Relaxed structures: In0.1875Al0.75Ga0.0625As/Al0.9375Ga0.0625As0.8125P0.1875 on GaAs(001)

Each layer is strained to the substrate's lattice, and an alloy is one quasirandom cell.

A superlattice of the two layers (Al41As43Ga3In4P5), relaxed in r2SCAN:
96
Lattice="7.9917 0 0 0 7.9917 0 0 0 34.2842" pbc="T T T"
Al 4.011 4.036 0.688
Al 4 7.951 0.741
In 7.991 0.001 0.791
Ga 7.978 3.996 0.759
As 2.031 3.994 2.139
As 5.961 4.001 2.175
As 2.113 0.002 2.28
As 5.882 7.986 2.296
Al 2.042 2.035 3.633
Al 5.95 2.03 3.648
Al 2.03 5.957 3.611
Al 5.958 5.961 3.655
As 0.006 2.096 4.998
As 0.019 5.893 4.983
As 3.991 2.008 5.133
As 3.97 5.979 5.1
Al 0.025 4.007 6.523
Al 3.978 4.009 6.539
In 0.026 7.98 6.529
Al 3.971 7.973 6.544
As 5.991 4.093 7.9
As 2.01 3.995 7.995
As 5.897 7.892 8.018
As 2.095 0.003 8.114
Al 2.034 2.035 9.483
In 5.956 2.035 9.481
Al 2.03 5.958 9.479
Al 5.961 5.952 9.476
As -0.001 5.895 10.843
As 0.097 2.093 10.937
As 3.994 5.97 10.965
As 3.893 2.012 11.061
Ga 0.021 4.017 12.415
Al 3.976 4.013 12.45
In 0.015 7.965 12.409
Al 3.979 7.969 12.418
As 6.002 3.998 13.84
As 1.992 4.017 13.897
As 5.898 7.99 13.919
As 2.093 7.975 13.956
Al 2.004 2.006 15.322
Al 5.988 2.016 15.298
Al 5.982 5.976 15.299
Al 2.007 5.989 15.352
As 4.006 2.012 16.741
As 7.981 1.99 16.736
As 7.974 6.004 16.731
As 4.012 5.982 16.756
Al 7.989 4.005 18.147
Al 4.043 0.004 18.161
Al 3.998 3.993 18.167
Al 7.943 7.985 18.179
As 2.006 7.985 19.544
As 1.997 4.007 19.578
As 5.994 4.004 19.57
P 5.984 7.986 19.554
Al 5.992 1.956 20.919
Al 1.996 1.986 20.963
Al 2.041 6.011 21
Al 5.952 6.038 20.954
As 4.009 1.981 22.354
As 7.975 1.98 22.356
P 4.011 6.015 22.354
As 7.977 6.014 22.351
Ga 4.004 4.04 23.714
Al 7.982 4 23.742
Al 4.037 7.952 23.759
Al 7.948 7.989 23.792
As 2.003 7.986 25.145
P 5.986 7.985 25.147
As 2.001 4.004 25.155
As 5.99 4.003 25.157
Al 5.987 1.951 26.52
Al 5.994 6.042 26.528
Al 2.002 1.986 26.566
Al 1.996 6.008 26.575
As 4.011 1.971 27.964
As 7.975 1.981 27.974
As 4.011 6.021 27.963
As 7.975 6.011 27.974
Al 4.009 3.997 29.332
Al 4.036 -0.001 29.423
Al 7.979 4.003 29.376
Al 7.948 7.985 29.431
As 2.025 4.006 30.759
As 5.968 4.005 30.779
As 2.002 7.983 30.809
P 5.987 7.982 30.808
Al 5.975 1.968 32.149
Al 2.019 2.015 32.185
Al 2.059 5.978 32.224
Al 5.937 6.023 32.19
As 7.982 2.081 33.534
As 7.984 5.911 33.537
As 4.009 1.982 33.614
P 4.008 6.009 33.614
